Relaxed surfaces of Ca2Nb2O7 (Cmcm)

Miller indices refer to the conventional cell with roughly a = 3.9 Å, b = 27.0 Å, c = 5.6 Å. A slab's termination, or an adsorbate's site, needn't be the most stable one. Unless it was free, the lattice is the bulk crystal's, which may come from another functional.

A (010) slab (4 Ca, 4 Nb and 14 O atoms), relaxed in r2SCAN with the first 10 atoms held:
22
Lattice="3.8902 0 0 0 5.5927 0 0 0 28.5138" pbc="T T F"
O 1.945 1.398 11.526
Nb 0 1.398 11.85
O 0 0.027 13.132
O 0 2.769 13.132
Ca 1.945 4.194 13.407
Ca 0 1.398 15.107
O 1.945 2.824 15.382
O 1.945 5.565 15.382
Nb 1.945 4.194 16.664
O 0 4.194 16.988
O 0 2.772 8.033
O 1.945 4.712 8.732
Ca 1.945 1.502 9.049
Nb 0 4.251 9.108
O 0 0.601 9.919
O 0 3.318 10.639
O 1.945 0.521 17.874
O 1.945 3.397 18.594
Nb 1.945 1.455 19.406
Ca 0 4.298 19.465
O 0 1.915 19.782
O 1.945 5.569 20.481

A (010) slab (4 Ca, 4 Nb and 14 O atoms), relaxed in r2SCAN with the first 8 atoms held:
22
Lattice="3.8902 0 0 0 5.5927 0 0 0 26.8142" pbc="T T F"
Nb 1.945 1.398 11.926
Ca 0 4.194 11.941
O 0 1.398 12.19
O 1.945 0 13.407
O 1.945 2.796 13.407
O 0 4.194 14.624
Ca 0 1.398 14.873
Nb 1.945 4.194 14.888
O 1.945 0.064 7.878
O 1.945 2.732 7.878
Ca 0 1.398 8.168
Nb 1.945 4.194 8.993
O 0 4.194 9.365
O 1.945 2.86 10.721
O 1.945 5.529 10.721
O 1.945 0.064 16.093
O 1.945 2.733 16.093
O 0 1.398 17.449
Nb 1.945 1.398 17.821
Ca 0 4.194 18.646
O 1.945 2.861 18.936
O 1.945 5.528 18.936
